Relaxed crystal structures

Ni2NbSb (Fm-3m), relaxed in r2SCAN:
{"group": "Fm-3m", "cell": {"a": 6.158}, "sites": [["Ni", "8c", 0.25, 0.25, 0.25], ["Nb", "4a", 0, 0, 0], ["Sb", "4b", 0.5, 0.5, 0.5]]}
